Relaxed structures: amorphous Ge50Si8Se42

A learned potential made each cell by melting and quenching, and DFT then relaxed it at 0 K.

A cell of the glass, with its volume free (50 Ge, 42 Se and 8 Si atoms), relaxed in r2SCAN+rVV10:
100
Lattice="13.7054 0 0 0 13.7054 0 0 0 13.7054" pbc="T T T"
Ge 7.216 6.669 0.079
Se 7.103 12.363 0.148
Se 0.532 4.236 0.252
Se 11.293 12.326 0.324
Se 4.469 4.929 0.779
Ge 8.973 0.279 1.038
Ge 4.867 13.085 0.977
Se 10.981 2.831 1.071
Se 11.078 6.823 1.073
Se 4.793 8.484 1.181
Ge 3.162 10.337 1.495
Se 7.393 2.261 1.567
Ge 2.298 5.011 1.71
Ge 1.255 7.188 1.947
Ge 1.414 13.324 1.865
Si 12.935 3.397 2.004
Ge 12.689 12.492 2.244
Ge 6.392 9.899 2.414
Se 13.068 10.037 2.361
Ge 12.656 6.874 2.841
Ge 0.678 1.775 2.991
Se 4.653 11.635 3.035
Ge 8.732 3.716 3.212
Se 9.457 9.02 3.234
Se 8.817 12.736 3.376
Ge 6.832 0.746 3.488
Se 6.832 5.392 3.477
Ge 2.388 3.454 3.566
Ge 1.566 10.448 3.636
Se 4.456 2.281 3.76
Se 12.604 4.72 3.887
Se 2.449 8.095 3.932
Ge 11.708 8.875 4.126
Ge 11.116 12.624 4.215
Si 5.913 3.815 4.761
Se 6.152 8.584 4.817
Si 8.398 8.799 5.242
Ge 13.621 1.34 5.277
Se 7.701 2.418 5.274
Se 11.33 0.88 5.597
Ge 2.34 4.508 5.746
Se 1.482 13.286 5.717
Ge 11.979 10.782 5.779
Ge 1.919 6.903 6.087
Se 9.257 6.916 6.236
Ge 0.773 10.924 6.219
Si 4.555 4.27 6.619
Se 8.412 10.669 6.568
Se 3.855 10.998 6.686
Se 13.358 7.166 6.752
Se 5.427 0.506 6.928
Ge 0.663 3.134 6.88
Ge 5.625 9.335 7.217
Ge 3.695 7.802 7.654
Ge 10.484 10.258 7.697
Si 4.523 2.331 7.902
Ge 13.334 5.139 8.058
Se 9.688 3.788 8.339
Ge 10.197 7.721 8.322
Ge 2.183 1.929 8.41
Se 4.794 5.721 8.391
Ge 4.354 12.615 8.37
Se 8.983 0.206 8.46
Ge 0.654 11.817 8.654
Ge 11.204 5.46 9.291
Se 12.408 1.502 9.429
Ge 10.271 12.09 9.411
Ge 2.311 13.437 9.519
Si 10.138 1.867 9.553
Se 8.128 8.105 9.659
Se 6.05 11.572 9.709
Se 5.708 2.533 9.867
Ge 7.467 5.55 10.035
Ge 3.239 8.699 10.008
Ge 12.532 12.846 10.027
Se 0.954 9.734 10.061
Ge 0.773 5.344 10.276
Se 1.738 3.06 10.551
Ge 4.023 3.304 11.361
Se 11.366 8.753 11.401
Ge 5.121 9.91 11.389
Se 9.165 11.512 11.403
Ge 7.394 13.246 11.367
Ge 12.344 4.927 11.523
Ge 2.284 6.915 11.505
Se 5.791 6.754 11.616
Se 9.497 2.056 11.724
Si 9.263 7.953 11.718
Ge 2.918 13.583 11.977
Se 9.125 5.689 12.13
Si 4.035 5.496 12.32
Ge 11.885 2.41 12.447
Ge 1.256 10.476 12.436
Ge 13.077 12.187 12.423
Ge 12.446 7.067 12.828
Ge 3.668 11.382 12.894
Se 4.132 1.69 13.114
Se 0.771 0.391 13.174
Ge 0.974 8.101 13.297
Se 8.151 8.921 13.39

A cell of the glass, with its volume free (50 Ge, 42 Se and 8 Si atoms), relaxed in r2SCAN+rVV10:
100
Lattice="13.5963 0 0 0 13.5963 0 0 0 13.5963" pbc="T T T"
Ge 0.819 6.412 0.102
Se 11.055 7.889 0.209
Ge 7.556 7.619 0.379
Se 2.203 2.82 0.505
Ge 6.349 10.992 0.543
Se 12.599 1.073 0.571
Se 12.733 10.952 0.628
Se 2.372 12.797 0.689
Si 2.609 5.017 0.809
Ge 4.428 9.53 1.137
Si 5.303 7.292 1.175
Ge 12.932 7.492 1.784
Se 6.771 3.971 1.872
Se 4.672 0.907 2.17
Ge 9.124 4.647 2.264
Se 8.764 7.056 2.52
Ge 7.115 12.064 2.643
Se 8.303 0.601 2.723
Se 12.635 5.249 2.729
Se 8.949 10.482 2.751
Si 6.486 1.933 2.995
Se 3.04 4.934 3.045
Ge 13.225 11.281 2.957
Ge 2.018 12.209 3.017
Ge 3.688 10.344 3.336
Ge 4.744 6.566 3.429
Se 11.686 12.88 3.759
Ge 12.876 8.93 3.884
Ge 3.171 0.59 4.14
Se 9.769 3.703 4.328
Ge 5.626 11.371 4.481
Si 11.359 5.336 4.667
Ge 3.46 8.307 4.662
Ge 8.339 8.126 4.834
Ge 10.203 11.24 4.762
Se 13.392 2.253 4.912
Ge 10.831 7.739 5.006
Se 6.177 2.741 5.099
Ge 2.186 2.792 5.067
Ge 1.141 7.761 5.103
Ge 6.028 5.204 5.156
Ge 4.563 13.084 5.89
Ge 6.831 9.831 5.968
Se 0.952 12.364 6.012
Ge 8.714 12.834 6.05
Ge 13.026 4.286 6.123
Ge 1.55 5.597 6.242
Se 7.835 6.2 6.322
Ge 12.391 10.192 6.663
Ge 4.748 8.654 6.781
Se 10.503 0.8 6.904
Se 4.448 4.793 6.915
Ge 6.589 0.432 7.126
Ge 0.982 8.995 7.27
Ge 12.857 13.513 7.318
Se 11.227 8.013 7.397
Se 2.432 1.876 7.518
Ge 8.338 10.916 7.747
Ge 2.798 12.595 7.755
Se 3.112 9.869 8.127
Ge 4.856 6.695 8.343
Se 12.589 3.531 8.404
Se 0.767 6.773 8.399
Si 0.352 1.739 8.51
Ge 6.622 2.776 8.536
Ge 8.963 8.416 8.686
Se 12.091 11.645 8.713
Se 6.236 11.954 8.667
Ge 9.903 12.937 8.999
Se 9.303 3.82 9.223
Ge 4.006 2.801 9.46
Ge 2.76 6.596 9.774
Se 6.143 5.801 10.125
Ge 8.593 6.079 10.138
Se 7.187 1.265 10.518
Se 2.512 4.365 10.579
Se 10.237 9.342 10.628
Se 10.999 0.757 10.731
Ge 0.993 1.256 10.815
Si 9.252 2.174 10.798
Se 11.91 5.828 10.756
Ge 7.492 11.908 10.923
Se 3.362 1.024 10.951
Se 0.03 9.136 11.002
Ge 4.462 10.732 11.044
Se 6.632 9.386 11.142
Se 0.403 12.592 11.3
Si 11.77 7.953 11.596
Ge 1.824 7.761 11.85
Se 5.478 12.536 12.505
Ge 8.164 5.651 12.578
Ge 0.199 2.612 12.768
Ge 6.84 3.463 12.928
Ge 12.636 4.853 12.852
Se 2.805 9.76 12.937
Se 9.239 2.453 13.122
Ge 8.338 9.851 13.132
Se 4.417 5.848 13.211
Ge 10.207 4.724 13.586
Si 0.22 12.819 13.553

A cell of the glass, with its volume free (50 Ge, 42 Se and 8 Si atoms), relaxed in r2SCAN+rVV10:
100
Lattice="13.6443 0 0 0 13.6443 0 0 0 13.6443" pbc="T T T"
Ge 11.747 5.016 0.085
Ge 2.525 4.749 0.154
Se 8.648 2.642 0.252
Ge 8.621 8.214 0.365
Ge 4.399 1.51 0.46
Se 5.056 5.845 0.762
Se 13.625 11.15 0.873
Ge 8.262 12.16 1.152
Se 11.751 0.679 1.425
Ge 6.616 2.239 1.568
Se 8.729 6.211 1.568
Ge 12.862 8.997 1.676
Ge 13.531 2.121 2.137
Ge 8.823 9.935 2.057
Ge 3.355 9.335 2.245
Ge 9.892 1.86 2.265
Se 3.192 2.761 2.306
Ge 12.428 4.313 2.36
Ge 5.23 7.682 2.451
Se 4.727 11.374 2.454
Ge 7.912 0.438 2.684
Se 1.829 6.38 2.783
Se 10.961 9.578 3.115
Se 6.638 3.719 3.549
Ge 1.167 8.721 3.533
Se 10.429 3.754 3.566
Ge 7.108 9.022 3.584
Ge 2.87 12.982 3.823
Si 4.618 2.849 4.046
Si 0.176 5.406 4.027
Ge 12.003 12.547 4.046
Ge 1.003 1.281 4.348
Ge 4.284 6.808 4.592
Ge 5.797 10.923 4.652
Ge 7.426 12.87 4.777
Se 4.56 0.792 5.042
Se 8.384 7.645 5.03
Se 12.673 6.972 5.257
Se 13.591 10.871 5.279
Ge 1.278 3.652 5.366
Se 9.748 12.029 5.359
Se 12.541 0.921 5.495
Ge 2.829 8.754 5.453
Se 3.682 4.432 5.559
Ge 3.495 11.221 5.706
Ge 6.344 7.095 6.112
Ge 9.698 0.447 6.725
Ge 10.036 2.984 6.687
Se 7.28 0.498 6.786
Se 7.38 5.22 7.303
Ge 0.175 6.679 7.381
Ge 0.586 4.313 7.633
Ge 13.122 10.658 7.616
Ge 2.205 7.998 7.65
Se 2.02 0.2 7.837
Se 6.038 8.452 8.091
Se 11.227 9.164 8.147
Ge 6.798 11.083 8.14
Si 3.114 11.812 8.072
Ge 11.952 3.59 8.213
Ge 1.597 10.074 8.786
Se 10.187 12.824 8.77
Se 5.057 2.494 8.865
Se 8.812 2.766 8.875
Ge 5.581 4.801 8.901
Ge 3.625 6.34 8.905
Ge 12.759 12.828 8.869
Ge 8.104 7.155 9.012
Si 12.263 7.327 9.083
Se 10.833 5.548 9.321
Se 4.854 11.766 9.513
Ge 2.045 4.635 9.589
Ge 1.079 0.866 10.073
Si 9.527 0.996 10.061
Ge 12.767 2.498 10.248
Se 8.104 10.428 10.2
Ge 3.097 2.563 10.316
Se 7.024 5.443 10.845
Se 3.982 7.77 10.787
Se 7.474 0.474 10.851
Si 0.694 9.859 10.992
Se 12.59 11.385 10.997
Ge 13.488 7.638 11.185
Se 11.126 1.327 11.612
Ge 1.378 5.76 11.633
Si 7.956 12.083 11.732
Ge 13.327 4.011 12.136
Ge 5.603 6.847 12.251
Se 10.223 8.29 12.27
Ge 0.337 13.346 12.251
Se 4.255 3.425 12.374
Se 2.688 12.503 12.585
Se 6.548 8.852 13.008
Si 1.644 10.569 13.001
Se 9.861 12.083 13.018
Ge 9.294 5.045 13.104
Ge 12.207 7.425 13.309
Se 6.34 12.024 13.363
Se 0.978 2.394 13.559
Se 2.927 8.828 13.614

A cell of the glass, with its volume free (50 Ge, 42 Se and 8 Si atoms), relaxed in r2SCAN+rVV10:
100
Lattice="13.7208 0 0 0 13.7208 0 0 0 13.7208" pbc="T T T"
Ge 0.17 1.101 0.063
Se 5.714 10.593 0.063
Se 5.571 0.724 0.338
Ge 2.633 11.762 0.704
Ge 0.23 12.376 0.673
Se 2.345 1.883 0.866
Se 11.922 7.516 0.898
Ge 10.902 9.755 1.139
Se 8.589 12.792 1.114
Ge 0.682 8.502 1.214
Se 9.021 4.464 1.818
Se 1.775 6.379 1.78
Si 7.189 5.789 1.871
Se 5.197 4.687 2.02
Se 12.58 4.1 2.21
Ge 12.852 1.763 2.306
Se 4.518 8.421 2.366
Se 8.924 9.457 2.427
Ge 12.42 11.274 2.375
Ge 5.648 10.632 2.576
Se 10.695 0.884 2.763
Se 3.419 12.081 2.991
Ge 12.035 7.424 3.347
Se 6.672 1.821 3.554
Ge 13.619 9.457 3.57
Se 0.771 0.938 3.817
Ge 8.979 3.19 4
Ge 7.487 6.907 4.014
Ge 11.199 12.63 4.087
Ge 12.955 5.256 4.23
Ge 9.741 8.128 4.235
Ge 5.518 3.908 4.257
Ge 2.14 10.52 4.418
Ge 5.096 7.62 4.545
Ge 7.247 11.637 4.983
Se 7.483 4.885 5.353
Ge 3.874 5.537 5.382
Ge 13.074 13.535 5.397
Ge 6.602 0.297 5.477
Ge 1.315 5.536 5.558
Ge 3.939 9.44 5.746
Se 4.292 0.85 5.965
Ge 12.99 9.596 5.997
Ge 9.589 11.881 5.972
Se 11.451 4.767 6.058
Ge 10.49 9.519 6.208
Ge 0.715 11.635 6.18
Ge 5.506 11.021 6.718
Ge 0.664 7.682 6.767
Se 8.124 1.456 7.014
Se 1.211 3.631 7.057
Ge 12.118 0.991 7.38
Se 7.367 7.705 7.392
Si 12.686 3.346 7.452
Se 4.628 5.164 7.624
Ge 2.665 8.706 7.645
Ge 4.058 12.831 7.604
Ge 9.845 13.549 8.022
Si 9.274 8.702 8.149
Se 9.228 4.163 8.304
Ge 1.701 12.333 8.323
Ge 6.336 9.555 8.609
Ge 6.112 1.978 8.714
Se 13.347 6.961 8.795
Ge 3.692 6.946 8.919
Se 11.773 10.841 9.048
Se 8.444 10.611 9.058
Ge 0.006 0.232 9.219
Se 5.616 13.331 9.297
Ge 1.742 10.131 9.437
Se 12.283 3.874 9.673
Se 10.146 7.535 9.935
Si 8.944 5.595 10
Ge 1.623 6.089 9.983
Ge 9.588 2.446 10.194
Se 6.696 5.719 10.281
Ge 13.201 9.135 10.328
Ge 5.175 8.234 10.505
Ge 0.754 3.832 10.706
Ge 12.501 12.415 10.696
Se 7.224 2.037 10.944
Se 3.618 10.267 11.05
Ge 0.923 1.388 11.236
Se 3.095 0.424 11.265
Se 7.703 12.438 11.477
Se 9.683 4.544 11.911
Se 1.326 7.527 11.983
Se 11.09 13.719 12.201
Ge 7.124 4.224 12.292
Se 0.183 11.201 12.268
Se 3.865 5.066 12.636
Se 10.153 10.019 12.633
Si 9.509 12.192 12.826
Se 13.706 4.415 12.914
Ge 4.827 7.4 12.948
Si 1.789 5.718 13.348
Ge 2.898 9.366 13.32
Si 3.421 0.197 13.528
Si 6.732 12.58 13.516
Se 7.167 7.027 13.653

A cell of the glass, with its volume free (50 Ge, 42 Se and 8 Si atoms), relaxed in r2SCAN+rVV10:
100
Lattice="13.8352 0 0 0 13.8352 0 0 0 13.8352" pbc="T T T"
Ge 9.502 4.543 0.001
Se 4.829 13.653 0.073
Ge 3.383 3.739 0.157
Se 2.713 6.036 0.225
Si 6.254 11.917 0.323
Se 6.227 6.562 0.363
Se 12.408 0.902 0.662
Si 0.336 2.334 0.763
Ge 12.493 9.722 0.851
Ge 8.745 1.056 0.997
Ge 6.296 1.519 1.054
Ge 8.628 8.783 1.103
Ge 13 4.393 1.176
Se 9.757 6.58 1.488
Ge 0.897 6.03 1.81
Ge 10.368 10.328 1.877
Ge 9.335 3.198 2.096
Ge 9.384 12.661 2.069
Se 2.881 11.584 2.339
Se 1.688 1.229 2.37
Ge 7.408 6.107 2.421
Ge 0.103 8.384 2.389
Ge 3.413 3.067 2.544
Se 7.013 11.853 2.532
Ge 11.493 3.796 3.136
Ge 7.225 8.44 3.171
Ge 4.703 8.688 3.186
Ge 5.565 1.996 3.423
Ge 7.344 3.853 3.427
Ge 1.217 10.308 3.514
Se 13.231 11.989 3.536
Ge 1.933 4.706 3.628
Ge 4.719 12.482 4.002
Ge 11.7 1.478 4.138
Se 5.055 6.443 4.138
Se 12.465 7.81 4.225
Ge 10.681 9.433 4.195
Ge 10.097 13.387 4.309
Ge 0.321 1.339 4.442
Se 8.134 0.745 4.829
Ge 8.708 8.289 5.213
Se 0.676 3.531 5.307
Si 3.332 5.56 5.286
Se 4.695 10.279 5.262
Ge 11.916 4.789 5.535
Si 0.058 12.052 5.739
Ge 8.142 4.21 5.763
Ge 10.506 11.391 5.792
Se 1.28 10.155 5.902
Se 1.485 0.005 6.024
Ge 9.649 6.141 6.253
Se 11.349 2.389 6.389
Se 4.098 3.717 6.36
Se 2.183 6.907 6.702
Ge 8.509 10.174 6.844
Ge 8.858 2.006 6.902
Se 5.601 13.265 6.994
Ge 6.139 4.767 7.051
Ge 6.176 10.954 7.079
Se 12.244 12.092 7.308
Se 5.866 7.211 7.386
Si 3.811 7.039 8.345
Ge 9.316 6.01 8.785
Ge 13.496 6.786 8.791
Se 13.302 4.274 8.962
Se 9.071 9.533 9.121
Se 3.235 9.011 9.288
Ge 5.35 10.048 9.302
Ge 5.161 13.667 9.303
Ge 5.922 4.549 9.468
Se 3.612 1.555 9.709
Se 9.779 3.74 9.703
Se 3.723 5.373 9.901
Ge 11.937 0.652 10.127
Se 7.153 0.796 10.124
Se 11.139 7.026 10.065
Se 0.209 10.135 10.315
Ge 7.462 6.194 10.441
Ge 7.157 8.698 10.387
Si 11.69 4.803 10.458
Se 4.575 11.835 10.641
Ge 5.586 2.484 10.728
Se 0.443 13.692 10.658
Se 0.8 6.613 11.023
Se 10.984 12.32 11.056
Si 13.136 11.925 11.389
Si 0.287 8.57 11.963
Ge 11.585 1.813 12.394
Se 9.176 1.504 12.564
Ge 7.369 5.061 12.72
Se 1.759 2.36 12.808
Ge 11.747 4.251 12.836
Ge 7.534 9.552 12.78
Se 8.075 11.929 12.801
Se 12.01 8.319 12.872
Ge 5.699 3.199 13.078
Se 1.947 8.969 13.513
Ge 2.228 11.403 13.526
Se 5.287 9.908 13.702
Se 13.527 11.746 13.77

A cell of the glass, with its volume free (50 Ge, 42 Se and 8 Si atoms), relaxed in r2SCAN+rVV10:
100
Lattice="13.6823 0 0 0 13.6823 0 0 0 13.6823" pbc="T T T"
Se 5.503 0.051 0.211
Ge 1.168 3.273 0.3
Ge 2.776 5.261 0.331
Si 4.966 8.572 0.645
Se 8.835 2.901 0.945
Se 6.736 9.986 1.02
Se 0.895 6.741 1.158
Ge 12.212 0.822 1.318
Se 11.224 5.968 1.372
Ge 0.579 12.995 1.696
Se 10.288 9.341 1.802
Si 9.426 4.829 2.019
Se 3.073 11.267 1.979
Se 7.652 6.237 2.173
Si 4.464 13.1 2.167
Se 13.476 2.752 2.269
Ge 3.95 5.375 2.671
Se 4.282 7.859 2.8
Ge 1.769 8.592 2.751
Ge 6.445 2.175 2.91
Ge 10.599 11.372 2.999
Se 3.161 1.077 3.062
Ge 10.673 0.248 3.172
Ge 8.888 1.973 3.246
Ge 6.289 4.636 3.322
Ge 12.506 4.93 3.275
Se 12.986 11.11 3.519
Se 5.928 12.682 3.873
Se 10.112 4.014 4.113
Se 7.52 9.126 4.486
Ge 4.97 1.139 4.745
Ge 2.918 5.462 4.929
Se 1.165 7.251 4.937
Ge 9.475 10.4 4.979
Se 0.044 0.89 5.421
Ge 11.459 13.619 5.537
Se 6.709 5.516 5.6
Se 2.579 10.839 5.634
Se 2.095 3.406 5.763
Ge 13.305 3.356 5.767
Ge 12.547 11.348 5.97
Se 11.12 9.457 6.426
Se 8.396 12.028 6.423
Ge 6.504 10.163 6.457
Se 7.938 1.666 6.583
Ge 2.333 8.691 6.592
Ge 4.008 0.406 6.997
Ge 4.437 11.627 7.046
Ge 4.288 5.645 7.067
Se 4.567 8.107 7.124
Ge 10.264 1.332 7.213
Ge 7.679 3.954 7.161
Ge 1.488 0.169 7.391
Se 9.74 4.995 7.842
Ge 0.26 11.8 8.047
Si 13.234 3.305 8.224
Se 7.509 8.959 8.355
Se 0.956 8.358 8.485
Ge 8.728 11.008 8.642
Se 5.882 4.1 8.742
Ge 10.922 3.076 8.798
Se 0.033 5.427 8.796
Ge 2.459 5.375 9.113
Se 10.202 13.679 9.248
Ge 4.889 1.37 9.284
Ge 1.029 1.699 9.279
Ge 3.842 10.93 9.384
Si 12.088 12.375 9.534
Se 7.072 12.433 9.633
Ge 1.493 10.362 9.776
Se 2.955 2.984 9.943
Se 11.397 8.459 9.945
Si 10.67 10.593 10.007
Ge 8.892 6.296 10.227
Se 3.38 13.058 10.593
Ge 5.971 10.603 10.721
Ge 7.234 4.41 10.878
Se 7.779 2.092 11.011
Se 4.381 7.677 11.047
Ge 10.088 2.672 11.147
Si 0.486 1.28 11.584
Ge 2.44 6.18 11.556
Ge 12.697 13.115 11.734
Se 10.35 4.998 11.771
Se 13.363 3.406 12.113
Ge 9.758 10.999 12.237
Ge 11.649 7.612 12.343
Ge 1.269 9.966 12.317
Ge 0.523 7.631 12.417
Ge 7.609 9.795 12.437
Ge 4.812 12.026 12.383
Se 7.949 7.422 12.526
Ge 10.943 0.848 12.762
Se 5.695 4.631 12.802
Si 5.684 6.921 12.753
Se 9.032 13.093 13.148
Se 2.021 1.086 13.33
Ge 11.518 9.861 13.499
Ge 3.422 10.275 13.475
Ge 13.415 11.515 13.461
